Relaxed structures: CsMoF3

In CsMoF3, every F atom was replaced by H, O or Cl. Each began in the structure of CsMoF3, and the atoms and the lattice relaxed within its symmetry.

CsMoO3 (Pm-3m), unstable to distortion according to a learned potential, relaxed in PBEsol (VASP):
{"group": "Pm-3m", "cell": {"a": 4.029}, "sites": [["Cs", "1a", 0, 0, 0], ["Mo", "1b", 0.5, 0.5, 0.5], ["O", "3c", 0, 0.5, 0.5]]}

CsMoO3 (Pm-3m), held on the lattice of CsMoF3, spin-polarized, relaxed in PBEsol (VASP):
{"group": "Pm-3m", "cell": {"a": 4.281}, "sites": [["Cs", "1a", 0, 0, 0], ["Mo", "1b", 0.5, 0.5, 0.5], ["O", "3c", 0, 0.5, 0.5]]}
